Relaxed point defects in Zn2HfO4 (C2/m)

Each is one defect in a periodic cell, named by the atoms that it adds and removes. Nearby atoms may have rearranged, and its site needn't be the most stable one. Unless it was free, the lattice is the bulk crystal's, which may come from another functional.

One Zn vacancy (Hf9O36Zn17, charge -1, atomic moments summing to 0.9 μB), loosely relaxed in r2SCAN:
62
Lattice="0 9.7442 0 7.0482 4.8721 -5.011 -9.4986 0 -4.9119" pbc="T T T"
O -1.408 8.102 -8.136
O -1.415 11.382 -8.139
O -1.787 4.871 -8.034
Zn -4.889 3.248 -7.915
Zn -4.885 6.501 -7.893
Zn 0.65 8.081 -7.93
Zn -4.87 9.75 -7.878
Zn 0.643 11.422 -7.937
Zn -1.451 6.427 -6.97
Zn -1.492 9.746 -7.004
Zn -1.461 13.055 -6.963
O -5 4.869 -6.779
O -5.005 8.119 -6.772
O 0.541 9.752 -6.804
O -5.007 11.383 -6.775
O 0.443 12.876 -6.672
O 0.438 6.648 -6.649
O -8.388 1.604 -5.592
O -2.825 3.243 -5.611
O -8.368 4.873 -5.593
O 2.683 4.884 -5.622
O -2.826 6.499 -5.624
O -8.384 8.145 -5.586
O 2.703 8.121 -5.621
O -2.794 9.746 -5.644
O 2.698 11.376 -5.629
Hf 1.53 3.261 -4.994
Hf -3.935 4.874 -4.979
Hf 7.006 4.867 -5.005
Hf 1.547 6.486 -4.974
Hf 1.561 9.746 -4.978
Hf -4.009 8.168 -4.935
Hf -4.014 11.322 -4.939
O 5.854 6.531 -4.409
O 5.921 9.74 -4.351
O 5.839 12.946 -4.437
O -5.109 3.26 -4.29
O 0.415 4.875 -4.29
O -5.105 6.483 -4.295
O -5.04 9.742 -4.318
O 0.45 8.147 -4.241
O 0.448 11.342 -4.248
O 2.596 9.75 -3.161
O -2.943 1.641 -3.139
O 2.563 3.247 -3.147
O -2.948 4.872 -3.135
O 2.567 6.509 -3.129
O -2.94 8.106 -3.135
Zn -0.911 4.868 -2.954
Zn -0.914 1.611 -2.94
Zn -0.915 8.134 -2.937
Zn -3.146 9.746 -2.053
Zn -3.068 3.251 -2.005
Zn 2.453 4.871 -2.036
Zn -3.065 6.494 -2.005
Zn 2.448 8.137 -2.02
Zn 2.441 11.368 -2.031
O -1.024 3.251 -1.828
O -1.017 6.486 -1.836
O -1.091 9.746 -1.816
Hf 0.007 3.243 -0.01
Hf -0.002 6.504 -0.003

One Hf vacancy (Hf8O36Zn18, charge -4), loosely relaxed in r2SCAN:
62
Lattice="0 9.7442 0 7.0482 4.8721 -5.011 -9.4986 0 -4.9119" pbc="T T T"
O -1.43 4.876 -8.019
Zn 0.48 4.88 -8.013
Zn 0.553 8.114 -7.951
O -1.442 8.15 -8.034
O -1.44 11.348 -8.035
Zn -4.934 3.277 -7.887
Zn -4.931 6.467 -7.878
Zn -4.813 9.745 -7.912
Zn 0.556 11.384 -7.949
Zn -1.692 6.469 -7.099
Zn -1.695 13.03 -7.099
Zn -1.593 9.749 -6.957
O 0.546 6.517 -6.818
O 0.507 9.747 -6.794
O 0.549 12.98 -6.82
O -5.056 4.87 -6.708
O -4.997 8.151 -6.705
O -4.997 11.339 -6.707
O 2.682 4.877 -5.682
O 2.68 8.144 -5.672
O 2.679 11.351 -5.674
O -8.132 1.952 -5.567
O -2.866 3.24 -5.577
O -8.381 4.877 -5.56
O -2.867 6.503 -5.579
O -8.151 7.79 -5.597
O -2.842 9.746 -5.535
Hf 1.55 6.496 -5.035
Hf 1.537 9.746 -4.999
Hf 1.553 12.995 -5.037
Hf -4.002 1.622 -4.886
Hf -9.488 3.16 -4.918
Hf -3.984 4.871 -4.923
Hf -9.495 6.583 -4.91
Hf -3.997 8.124 -4.885
O 0.395 4.873 -4.386
O 5.936 9.74 -4.365
O 0.417 11.377 -4.35
O 5.699 6.828 -4.331
O 0.42 8.116 -4.339
O 5.698 12.666 -4.34
O -5.125 3.266 -4.248
O -5.125 6.475 -4.249
O -5.129 9.741 -4.24
O 2.55 3.277 -3.216
O 2.552 6.467 -3.218
O 2.611 9.75 -3.213
O -2.993 1.638 -3.105
O -2.952 4.869 -3.128
O -2.993 8.103 -3.103
Zn -0.852 4.869 -2.961
Zn -0.763 1.589 -2.839
Zn -0.749 8.15 -2.813
Zn -3.001 3.233 -1.971
Zn 2.368 4.873 -2.01
Zn -3.004 6.503 -1.976
Zn 2.485 8.151 -2.043
Zn 2.484 11.342 -2.032
O -1.005 3.266 -1.888
O -1.01 6.468 -1.884
Zn -2.925 9.74 -1.906
O -1.015 9.748 -1.902

One Hf vacancy (Hf8O36Zn18, charge -3, atomic moments summing to 0.9 μB), relaxed in r2SCAN:
62
Lattice="0 9.7442 0 7.0482 4.8721 -5.011 -9.4986 0 -4.9119" pbc="T T T"
O -1.417 4.876 -8.001
Zn 0.501 4.879 -7.993
O -1.449 8.149 -8.047
O -1.444 11.352 -8.047
Zn -4.921 3.277 -7.862
Zn -4.922 6.466 -7.854
Zn 0.556 8.116 -7.949
Zn -4.82 9.744 -7.901
Zn 0.561 11.381 -7.948
Zn -1.672 6.476 -7.075
Zn -1.669 13.025 -7.071
Zn -1.583 9.749 -6.95
O 0.546 6.52 -6.815
O 0.501 9.748 -6.797
O 0.55 12.977 -6.817
O -5.051 4.869 -6.715
O -5.005 8.143 -6.717
O -5.008 11.348 -6.72
O 2.691 4.876 -5.67
O 2.685 8.144 -5.664
O 2.686 11.352 -5.664
O -8.136 1.937 -5.567
O -2.871 3.239 -5.582
O -8.367 4.869 -5.554
O -2.873 6.503 -5.583
O -8.149 7.801 -5.601
O -2.854 9.747 -5.55
Hf 1.551 6.495 -5.038
Hf 7.041 8.053 -5.009
Hf 1.532 9.745 -5.008
Hf 1.552 12.997 -5.039
Hf -4.001 1.623 -4.884
Hf -3.979 4.871 -4.914
Hf -9.486 6.564 -4.914
Hf -3.996 8.123 -4.883
O 0.406 4.872 -4.372
O 5.921 9.749 -4.37
O -5.134 3.266 -4.258
O -5.132 6.473 -4.259
O 5.697 6.816 -4.328
O 0.426 8.113 -4.336
O -5.136 9.742 -4.252
O 0.424 11.38 -4.345
O 5.704 12.682 -4.337
O 2.561 3.267 -3.201
O 2.559 6.475 -3.206
O 2.604 9.751 -3.206
O -2.994 1.642 -3.108
O -2.948 4.869 -3.126
O -2.993 8.1 -3.106
Zn -0.863 4.87 -2.97
Zn -0.788 1.594 -2.865
Zn -0.769 8.145 -2.838
Zn 2.477 8.151 -2.069
Zn 2.471 11.339 -2.057
Zn -3.006 3.236 -1.973
Zn 2.374 4.874 -2.023
Zn -3.006 6.502 -1.976
O -0.999 3.264 -1.878
O -1.002 6.47 -1.873
Zn -2.944 9.74 -1.926
O -1.026 9.747 -1.917

One interstitial O atom (Hf9O37Zn18, charge -2), loosely relaxed in r2SCAN:
64
Lattice="0 9.7442 0 7.0482 4.8721 -5.011 -9.4986 0 -4.9119" pbc="T T T"
O -1.378 4.897 -8.165
Zn 0.498 8.118 -8.235
O -1.382 11.347 -8.156
O -1.611 8.128 -7.994
Zn 0.674 4.902 -7.899
Zn -4.913 6.508 -7.931
Zn -4.92 9.736 -7.935
Zn 0.674 11.339 -7.9
Zn -4.919 3.248 -7.827
Zn -1.495 12.995 -7.06
Zn -1.52 6.484 -6.966
Zn -1.512 9.762 -6.951
O 0.513 6.55 -6.827
O -5.051 8.121 -6.758
O 0.518 9.689 -6.828
O 0.525 12.992 -6.805
Zn -6.95 1.753 -6.668
Zn -6.955 4.748 -6.684
O -4.946 4.891 -6.72
O -4.941 11.35 -6.722
O -2.767 3.253 -5.666
O 2.591 4.868 -5.66
O 2.596 11.375 -5.655
O -2.798 6.523 -5.569
O -8.41 8.12 -5.578
O 2.672 8.122 -5.613
O -2.792 9.726 -5.558
O -7.194 3.225 -5.172
Hf -9.26 3.247 -4.976
Hf 6.949 4.847 -5.011
Hf 1.521 6.499 -4.97
Hf -4.001 8.123 -4.987
Hf 1.521 9.744 -4.965
Hf 6.948 11.384 -5.004
Hf -3.871 1.639 -4.901
Hf 1.476 3.245 -4.902
Hf -3.873 4.863 -4.903
O 0.346 4.887 -4.303
O -5.099 6.464 -4.296
O 5.966 6.505 -4.311
O 0.37 8.119 -4.287
O 5.951 9.73 -4.321
O -5.099 9.78 -4.296
O 0.342 11.35 -4.305
O 5.84 12.99 -4.302
O -4.803 3.252 -4.07
O 2.583 3.253 -3.19
O 2.571 6.463 -3.172
O -3.067 8.117 -3.152
O 2.568 9.778 -3.168
O -2.868 1.596 -3.108
O -2.87 4.904 -3.109
Zn -1.017 8.118 -2.999
Zn -0.762 1.569 -2.724
Zn -0.777 4.922 -2.74
Zn 2.372 8.118 -2.072
Zn -3.072 3.248 -2.011
Zn -3.151 6.505 -2.006
Zn -3.158 9.734 -2.013
O -1.189 6.606 -1.768
O -1.202 9.622 -1.764
O -1.067 3.252 -1.741
O 0.805 1.401 -1.059
O 0.829 5.092 -1.026

One interstitial O atom (Hf9O37Zn18, charge -1, atomic moments summing to 0.9 μB), loosely relaxed in r2SCAN:
64
Lattice="0 9.7442 0 7.0482 4.8721 -5.011 -9.4986 0 -4.9119" pbc="T T T"
O -1.41 4.899 -8.157
Zn 0.479 8.091 -8.134
O -1.412 11.391 -8.097
O -1.572 8.2 -7.976
Zn 0.623 4.905 -7.927
Zn -4.874 6.537 -7.9
Zn -4.875 9.746 -7.938
Zn 0.639 11.37 -7.905
Zn -4.9 3.249 -7.835
Zn -1.556 6.509 -6.989
Zn -1.515 13.022 -6.988
Zn -1.511 9.808 -6.896
O 0.486 6.534 -6.808
O -5.028 8.148 -6.753
O 0.525 9.72 -6.818
O 0.509 13.016 -6.791
O -4.992 4.896 -6.742
O -4.919 11.354 -6.744
O 2.622 4.887 -5.656
O -2.818 3.294 -5.623
O -8.37 4.967 -5.641
O -2.831 6.536 -5.591
O -8.386 8.12 -5.575
O 2.674 8.139 -5.625
O 2.639 11.393 -5.64
O -2.806 9.769 -5.525
O -7.306 2.56 -5.001
Hf 1.524 6.523 -5.003
Hf -3.992 8.154 -4.959
Hf 1.524 9.76 -4.977
Hf 7.026 11.322 -4.995
Hf 6.942 14.53 -5.005
Hf -3.92 1.666 -4.901
Hf -9.321 3.196 -4.944
Hf 1.503 3.256 -4.938
Hf -3.945 4.913 -4.917
O 5.954 9.714 -4.362
O 0.388 4.9 -4.297
O -5.127 6.516 -4.292
O 5.997 6.495 -4.294
O 0.39 8.138 -4.288
O -5.097 9.79 -4.262
O 0.356 11.37 -4.323
O 5.859 12.947 -4.329
O -4.951 3.301 -4.138
O 2.573 3.253 -3.165
O 2.587 6.521 -3.192
O 2.591 9.792 -3.17
O -2.89 1.647 -3.11
O -2.921 4.918 -3.119
O -3.013 8.102 -3.138
Zn -0.968 8.109 -2.971
Zn -0.89 4.887 -2.897
Zn -0.797 1.592 -2.77
Zn 2.406 8.154 -2.057
Zn -3.06 3.276 -1.991
Zn 2.477 4.891 -2.041
Zn -3.078 6.511 -1.967
Zn -3.159 9.75 -2.047
Zn 2.54 11.397 -1.874
O -1.041 3.302 -1.762
O -1.056 6.524 -1.794
O -1.194 9.638 -1.765
O 0.725 1.408 -1.196

One interstitial Zn atom (Hf9O36Zn19, charge +2), relaxed in r2SCAN:
64
Lattice="0 9.7442 0 7.0482 4.8721 -5.011 -9.4986 0 -4.9119" pbc="T T T"
Hf -2.45 11.384 -9.912
Hf -2.449 14.604 -9.912
O -1.521 8.121 -8.21
O -1.431 4.893 -8.12
O -1.431 11.351 -8.12
Zn 0.616 4.867 -7.955
Zn 0.614 11.372 -7.953
Zn -4.922 3.248 -7.915
Zn -4.924 6.463 -7.832
Zn -4.924 9.777 -7.826
Zn 1.267 8.12 -7.404
Zn -1.496 6.55 -7.011
Zn -1.497 9.692 -7.014
Zn -1.545 12.993 -6.989
O 0.494 6.467 -6.777
O -5.005 8.118 -6.762
O 0.492 9.772 -6.775
O 0.492 12.992 -6.823
O -5.078 4.839 -6.735
O -5.081 11.402 -6.733
O 2.592 8.12 -5.773
O -2.843 6.498 -5.657
O -2.846 9.745 -5.659
O -2.875 3.251 -5.616
O 2.669 4.89 -5.64
O -8.37 8.122 -5.561
O 2.669 11.351 -5.642
O -8.309 1.765 -5.495
O -8.312 4.732 -5.496
Hf -3.942 4.924 -5.004
Hf 6.7 8.123 -4.993
Hf -3.942 11.32 -5.005
Hf 1.545 12.991 -5.044
Hf 1.496 6.458 -4.921
Hf -3.985 8.118 -4.929
Hf 1.497 9.781 -4.922
Zn -7.14 3.241 -4.636
O 5.791 6.438 -4.39
O 5.791 9.802 -4.385
O -5.266 3.248 -4.279
O 0.392 4.852 -4.323
O -5.113 6.494 -4.297
O 0.389 8.118 -4.323
O -5.11 9.743 -4.299
O 0.393 11.385 -4.321
O 5.931 12.992 -4.341
O -2.993 1.63 -3.152
O 2.543 3.248 -3.205
O -2.992 4.867 -3.151
O 2.533 6.519 -3.146
O -2.937 8.122 -3.127
O 2.532 9.719 -3.147
Zn -0.96 1.607 -3.016
Zn -0.959 4.89 -3.017
Zn -0.902 8.121 -2.931
Zn 2.35 4.872 -2.123
Zn 2.347 11.368 -2.127
Zn -3.031 3.247 -2.02
Zn -3.063 6.493 -1.994
Zn 2.464 8.118 -1.979
Zn -3.062 9.748 -1.99
O -1.043 3.248 -1.874
O -0.993 6.466 -1.823
O -0.993 9.774 -1.822

One interstitial Zn atom (Hf9O36Zn19, charge +1, atomic moments summing to 0.7 μB), loosely relaxed in r2SCAN:
64
Lattice="0 9.7442 0 7.0482 4.8721 -5.011 -9.4986 0 -4.9119" pbc="T T T"
O -1.459 8.121 -8.258
O -1.438 4.895 -8.133
O -1.439 11.345 -8.133
Zn 0.61 4.884 -7.966
Zn 0.608 11.355 -7.963
Zn -4.924 3.25 -7.9
Zn -4.939 6.47 -7.826
Zn -4.941 9.769 -7.825
Zn 1.239 8.119 -7.403
Zn -1.501 6.561 -7.038
Zn -1.503 9.675 -7.038
Zn -1.541 12.992 -7.015
O 0.485 6.461 -6.751
O 0.482 9.776 -6.75
O 0.498 12.991 -6.846
O -5.015 4.851 -6.737
O -5.03 8.119 -6.747
O -5.017 11.388 -6.737
O 2.589 8.12 -5.763
O -2.818 6.517 -5.651
O -2.821 9.724 -5.652
O 2.654 11.346 -5.652
O -8.462 1.682 -5.564
O -2.831 3.25 -5.618
O -8.471 4.821 -5.571
O 2.656 4.896 -5.649
O -8.397 8.122 -5.559
Hf -3.91 4.914 -4.989
Hf 7.01 4.86 -5.009
Hf 6.723 8.121 -5.01
Hf -3.912 11.328 -4.991
Hf 7.009 11.384 -5.008
Hf 1.534 12.992 -5.045
Hf 1.503 6.45 -4.903
Hf -3.982 8.117 -4.931
Hf 1.504 9.789 -4.904
Zn -7.05 3.255 -4.76
O 5.762 6.455 -4.381
O 5.761 9.784 -4.376
O 5.883 12.994 -4.352
O 0.383 4.847 -4.324
O -5.098 6.485 -4.29
O 0.402 8.118 -4.305
O -5.095 9.751 -4.292
O 0.384 11.39 -4.324
O -5.081 3.247 -4.171
O 2.567 3.248 -3.256
O -2.954 1.607 -3.146
O -2.953 4.89 -3.146
O 2.52 6.49 -3.116
O -2.955 8.123 -3.129
O 2.518 9.752 -3.116
Zn -0.931 1.598 -2.981
Zn -0.928 4.898 -2.977
Zn -0.922 8.12 -2.952
Zn -3.053 3.247 -2.047
Zn 2.395 4.819 -2.043
Zn -3.073 6.498 -1.991
Zn 2.437 8.12 -1.978
Zn -3.072 9.744 -1.987
Zn 2.394 11.421 -2.042
O -1.073 3.247 -1.873
O -1.031 6.496 -1.827
O -1.028 9.744 -1.828

One interstitial Hf atom (Hf10O36Zn18, charge +4), loosely relaxed in r2SCAN:
64
Lattice="0 9.7442 0 7.0482 4.8721 -5.011 -9.4986 0 -4.9119" pbc="T T T"
Hf -2.437 11.402 -9.882
Hf -2.434 14.59 -9.885
O -1.355 8.12 -8.169
O -1.393 4.85 -8.12
O -1.392 11.393 -8.12
Zn -4.951 3.247 -8.004
Zn 0.621 4.846 -7.969
Zn 0.622 11.397 -7.965
Zn -4.966 6.382 -7.737
Zn 0.686 8.121 -7.662
Zn -4.968 9.856 -7.733
Zn -1.532 6.493 -7.027
Zn -1.533 9.747 -7.029
Zn -1.545 12.994 -6.944
O 0.5 6.423 -6.768
O 0.498 9.818 -6.766
O 0.5 12.994 -6.75
O -4.985 8.117 -6.735
O -5.206 4.682 -6.567
O -5.212 11.554 -6.567
Hf -6.625 3.245 -5.758
O -2.85 6.47 -5.667
O 2.649 8.121 -5.698
O -2.853 9.771 -5.669
O 2.727 4.847 -5.571
O -8.357 8.123 -5.551
O 2.725 11.397 -5.573
O -8.196 1.814 -5.547
O -2.835 3.249 -5.541
O -8.2 4.673 -5.549
Hf 1.569 12.994 -5.071
Hf 1.562 6.53 -5.029
Hf 1.562 9.707 -5.029
Hf -3.877 4.938 -4.922
Hf -3.972 8.118 -4.919
Hf -3.876 11.304 -4.92
Hf 6.792 8.125 -4.846
O 0.419 8.118 -4.354
O 5.914 12.993 -4.356
O -5.274 3.245 -4.265
O -5.064 6.502 -4.252
O -5.063 9.735 -4.253
O 0.472 4.868 -4.171
O 5.895 6.426 -4.229
O 5.895 9.819 -4.223
O 0.472 11.372 -4.172
O 2.583 6.567 -3.193
O 2.58 9.671 -3.196
O -3.002 1.625 -3.075
O -3 4.871 -3.076
O -2.869 8.12 -3.121
Zn -1.035 1.651 -2.999
O 2.464 3.247 -2.964
Zn -1.033 4.847 -2.998
Zn -0.84 8.12 -2.935
Zn 1.628 5.089 -2.507
Zn 1.626 11.15 -2.509
Zn -3.037 3.248 -1.954
Zn -3.02 6.536 -1.952
Zn 2.504 8.119 -1.952
Zn -3.018 9.705 -1.951
O -1.017 3.247 -1.755
O -0.919 6.444 -1.811
O -0.919 9.796 -1.814

O in place of one Zn atom (Hf9O37Zn17, charge +2, atomic moments summing to 1.8 μB), loosely relaxed in r2SCAN:
63
Lattice="0 9.7442 0 7.0482 4.8721 -5.011 -9.4986 0 -4.9119" pbc="T T T"
O -1.611 4.897 -8.092
O -1.454 8.12 -8.082
Zn 0.541 11.3 -8.129
O -1.404 11.368 -8.103
O 0.959 14.341 -7.974
Zn -4.918 3.209 -7.877
Zn -4.871 6.5 -7.87
Zn 0.591 8.165 -7.949
Zn -4.909 9.75 -7.887
Zn -1.921 13.002 -7.278
O 1.027 13.17 -7.279
Zn -1.437 6.419 -7.006
Zn -1.573 9.737 -6.949
O -4.977 4.843 -6.761
O 0.492 9.802 -6.831
O -5.005 8.141 -6.718
O -5.063 11.333 -6.683
O 0.435 6.741 -6.608
O 2.656 11.437 -5.681
O -2.834 3.178 -5.614
O 2.722 4.931 -5.6
O -2.774 6.423 -5.62
O -8.377 8.13 -5.562
O 2.697 8.166 -5.613
O -2.93 9.732 -5.575
O -8.387 1.635 -5.547
O -8.343 4.873 -5.538
Hf -3.853 7.961 -5.003
Hf 7.018 8.134 -4.995
Hf 1.545 9.803 -5.018
Hf -3.931 1.68 -4.941
Hf 1.625 3.308 -4.879
Hf -3.976 4.83 -4.931
Hf 1.641 6.529 -4.875
O 0.416 4.884 -4.361
O -5.101 6.437 -4.355
O 5.851 6.518 -4.397
O 0.374 11.46 -4.405
O -5.132 3.233 -4.275
O 0.405 8.149 -4.343
O 5.894 9.772 -4.341
O 5.921 12.94 -4.285
O -5.286 9.512 -4.07
O -2.95 8.115 -3.154
O 2.532 9.775 -3.181
O -2.999 1.605 -3.121
O 2.556 3.259 -3.13
O -2.948 4.846 -3.138
O 2.572 6.514 -3.072
Zn -0.909 1.634 -2.987
Zn -0.909 4.858 -2.997
Zn -0.914 8.129 -2.984
Zn -3.029 3.233 -1.953
Zn -3.071 6.478 -2.022
Zn 2.453 8.174 -1.984
Zn -3.05 9.723 -1.986
Zn 2.423 11.348 -1.977
Zn 2.504 4.884 -1.929
O -1.02 6.496 -1.86
O -1.025 9.747 -1.851
O -1.006 3.248 -1.838
Hf -0.026 6.483 -0.071
Hf -0.024 0.016 -0.019

O in place of one Zn atom (Hf9O37Zn17, charge -2), loosely relaxed in r2SCAN:
63
Lattice="0 9.7442 0 7.0482 4.8721 -5.011 -9.4986 0 -4.9119" pbc="T T T"
Hf -2.447 8.116 -9.909
O -1.449 8.116 -8.103
O -1.443 11.356 -8.118
O -1.826 4.833 -8.047
Zn -4.898 3.244 -7.919
Zn -4.916 6.461 -7.945
Zn 0.631 8.055 -7.878
Zn -4.872 9.746 -7.875
Zn 0.63 11.411 -7.917
Zn -1.451 6.386 -7.014
Zn -1.521 9.743 -6.955
Zn -1.476 13.035 -6.953
O -5.009 4.863 -6.781
O -4.96 8.075 -6.812
O 0.513 9.747 -6.768
O -4.996 11.388 -6.783
O 0.386 6.671 -6.564
O 0.431 12.852 -6.643
O -8.395 1.6 -5.583
O -2.875 3.195 -5.605
O -8.363 4.874 -5.576
O 2.697 4.895 -5.584
O -2.834 6.44 -5.637
O -8.409 8.13 -5.596
O 2.699 8.125 -5.615
O -2.837 9.716 -5.564
O 2.703 11.369 -5.621
Hf 1.532 3.265 -5.009
Hf -3.979 4.796 -4.973
Hf 6.987 4.861 -4.992
Hf 1.516 6.499 -4.968
Hf -3.935 8.008 -5.003
Hf 7.041 11.367 -5.008
Hf 1.542 9.748 -4.949
Hf -4.064 11.313 -4.914
O -5.405 9.533 -4.763
O 5.838 6.543 -4.435
O 5.904 9.741 -4.356
O 5.824 12.927 -4.442
O -5.178 3.274 -4.297
O 0.418 4.865 -4.266
O -5.115 6.45 -4.287
O 0.458 8.177 -4.169
O 0.479 11.34 -4.199
O -5.066 0.483 -3.474
O -2.856 1.726 -3.178
O -2.985 8.105 -3.161
O 2.562 3.236 -3.138
O -2.96 4.876 -3.143
O 2.552 6.507 -3.109
O 2.617 9.738 -3.146
Zn -0.888 1.621 -2.9
Zn -0.92 4.877 -2.95
Zn -0.928 8.164 -2.882
Zn -3.262 9.807 -2.147
Zn -3.048 3.262 -1.976
Zn 2.436 4.857 -2.04
Zn -3.076 6.498 -2.006
Zn 2.458 8.135 -1.998
Zn 2.441 11.357 -2.024
O -1.01 3.284 -1.804
O -1.042 6.488 -1.826
O -1.148 9.757 -1.785

O in place of one Zn atom (Hf9O37Zn17, charge -4), loosely relaxed in r2SCAN:
63
Lattice="0 9.7442 0 7.0482 4.8721 -5.011 -9.4986 0 -4.9119" pbc="T T T"
O -1.395 8.063 -8.214
O -1.421 11.32 -8.168
O -1.776 4.816 -8.094
Zn -4.968 6.49 -7.973
Zn -4.867 3.229 -7.852
Zn 0.626 11.352 -7.85
Zn 0.751 7.875 -7.782
Zn -4.83 9.71 -7.777
O 2.457 6.677 -7.267
Zn -1.637 6.408 -7.04
Zn -1.487 9.655 -7.016
Zn -1.497 13.011 -6.966
O -5.084 4.891 -6.822
O -5.143 8.035 -6.792
O 0.533 9.663 -6.743
O -4.986 11.369 -6.731
O 0.394 12.819 -6.616
O 0.063 6.728 -6.306
O -2.967 9.635 -5.844
O -2.961 3.276 -5.724
O -8.425 4.841 -5.666
O -2.984 6.466 -5.681
O -8.438 8.092 -5.65
O 2.71 11.357 -5.69
O -8.447 1.57 -5.631
O 2.79 4.721 -5.575
O 2.888 8.262 -5.374
Hf 1.689 6.485 -5.252
Hf -4.055 4.841 -5.019
Hf -4.106 8.127 -5.002
Hf 7.016 8.094 -5.024
Hf 1.546 12.982 -4.989
Hf 6.976 14.561 -5.009
Hf 1.613 9.74 -4.924
Hf -4.094 1.587 -4.816
O -5.273 3.285 -4.408
O 5.837 6.51 -4.423
O -5.137 9.695 -4.371
O 5.835 12.886 -4.406
O 0.494 4.839 -4.256
O -5.176 6.455 -4.251
O 5.906 9.708 -4.327
O 0.564 11.335 -4.158
O 0.572 8.196 -4.065
O -2.515 1.491 -3.616
O 2.542 6.444 -3.275
O -2.981 4.803 -3.192
O -2.973 8.11 -3.216
O 2.595 3.19 -3.13
O 2.646 9.811 -3.101
Zn -0.93 4.832 -3.018
Zn -0.967 8.133 -2.973
Zn -0.762 1.555 -2.841
Zn 2.241 8.091 -2.263
Zn 2.35 4.861 -2.166
Zn -3.276 9.875 -2.239
Zn -3.137 3.131 -2.069
Zn -3.106 6.474 -2.102
Zn 2.485 11.369 -1.956
O -1.072 6.448 -1.855
O -1.097 3.236 -1.824
O -1.169 9.698 -1.762
Hf -0.03 6.459 -0.024

O in place of one Zn atom (Hf9O37Zn17, charge +1, atomic moments summing to 0.9 μB), loosely relaxed in r2SCAN:
63
Lattice="0 9.7442 0 7.0482 4.8721 -5.011 -9.4986 0 -4.9119" pbc="T T T"
Hf -2.469 8.121 -9.896
O -1.453 8.12 -8.083
Zn 0.547 11.283 -8.105
O -1.409 11.372 -8.096
O 0.867 14.314 -8.068
O -1.782 4.888 -8.043
Zn -4.899 3.222 -7.867
Zn -4.908 6.518 -7.898
Zn 0.607 8.127 -7.912
Zn -4.902 9.749 -7.871
O 0.975 13.189 -7.291
Zn -1.836 12.99 -7.193
Zn -1.38 6.415 -6.985
Zn -1.573 9.725 -6.951
O -4.981 4.861 -6.763
O 0.484 9.801 -6.814
O 0.526 6.621 -6.705
O -5.025 8.135 -6.709
O -5.042 11.347 -6.676
O 2.657 11.43 -5.691
O -2.827 3.178 -5.577
O 2.748 4.906 -5.579
O -2.763 6.439 -5.609
O -8.386 8.142 -5.563
O 2.701 8.187 -5.63
O -2.929 9.739 -5.573
O -8.373 1.617 -5.526
O -8.341 4.877 -5.545
Hf 6.996 4.894 -5.002
Hf 1.561 6.54 -5.004
Hf -3.852 7.969 -5.001
Hf 1.531 9.786 -5.001
Hf -3.944 1.677 -4.907
Hf 1.654 3.308 -4.878
Hf -3.972 4.85 -4.939
O 0.402 4.863 -4.386
O 5.816 6.547 -4.424
O 0.376 11.464 -4.4
O 5.862 12.926 -4.354
O -5.126 3.252 -4.277
O -5.101 6.447 -4.336
O 0.43 8.178 -4.294
O 5.904 9.765 -4.329
O -5.21 9.533 -4.031
O -2.931 8.106 -3.156
O 2.555 9.797 -3.175
O -2.98 1.615 -3.112
O 2.561 3.255 -3.113
O -2.94 4.848 -3.147
O 2.548 6.517 -3.135
Zn -0.885 1.628 -2.969
Zn -0.896 4.86 -3.007
Zn -0.894 8.134 -2.957
Zn 2.486 4.924 -1.969
Zn -3.061 6.477 -2.02
Zn 2.412 8.157 -2.04
Zn -3.055 9.718 -1.988
Zn 2.439 11.351 -1.957
Zn -3.005 3.244 -1.945
O -1.015 6.479 -1.856
O -0.983 3.259 -1.841
O -1.038 9.756 -1.842
Hf -0.026 6.491 -0.066

O in place of one Zn atom (Hf9O37Zn17, charge -1, atomic moments summing to 0.9 μB), loosely relaxed in r2SCAN:
63
Lattice="0 9.7442 0 7.0482 4.8721 -5.011 -9.4986 0 -4.9119" pbc="T T T"
Hf -2.46 8.111 -9.904
O -1.451 8.122 -8.093
O -1.442 11.371 -8.13
O -1.815 4.842 -8.041
Zn -4.921 3.218 -7.917
Zn -4.928 6.471 -7.932
Zn 0.617 8.126 -7.9
Zn -4.899 9.74 -7.877
Zn 0.635 11.424 -7.944
Zn -1.383 6.384 -7.03
Zn -1.537 9.772 -6.969
Zn -1.454 13.044 -6.969
O -5.003 4.856 -6.778
O -4.991 8.092 -6.752
O 0.504 9.77 -6.781
O 0.492 6.62 -6.685
O -5.032 11.363 -6.74
O 0.456 12.879 -6.681
O -8.403 1.597 -5.566
O -2.863 3.177 -5.615
O -8.38 4.868 -5.586
O 2.709 4.885 -5.567
O -2.771 6.43 -5.629
O -8.411 8.135 -5.583
O 2.699 8.129 -5.617
O -2.885 9.738 -5.588
O 2.696 11.365 -5.635
Hf -3.982 4.806 -4.974
Hf 6.976 4.864 -4.977
Hf 1.526 6.493 -4.985
Hf -3.857 7.969 -5.032
Hf 1.544 9.749 -4.967
Hf 7.027 11.367 -5.014
Hf 1.522 13.001 -5.018
Hf -4.017 1.645 -4.936
O -5.373 9.573 -4.536
O 5.823 6.542 -4.42
O 5.815 12.927 -4.427
O -5.158 3.271 -4.301
O 0.4 4.873 -4.3
O -5.083 6.456 -4.305
O 5.895 9.739 -4.342
O 0.425 8.152 -4.25
O 0.459 11.343 -4.219
O -5.157 0.504 -3.356
O -2.903 1.663 -3.16
O -2.96 4.862 -3.153
O -3.003 8.135 -3.165
O 2.552 3.231 -3.141
O 2.547 6.502 -3.126
O 2.59 9.727 -3.144
Zn -0.914 4.873 -2.954
Zn -0.892 1.62 -2.904
Zn -0.906 8.151 -2.913
Zn -3.049 3.259 -1.97
Zn 2.433 4.852 -2.041
Zn -3.075 6.497 -2.015
Zn 2.434 8.116 -2.001
Zn -3.16 9.773 -2.033
Zn 2.39 11.356 -2.038
O -1.025 3.27 -1.813
O -1.049 6.495 -1.841
O -1.12 9.743 -1.801
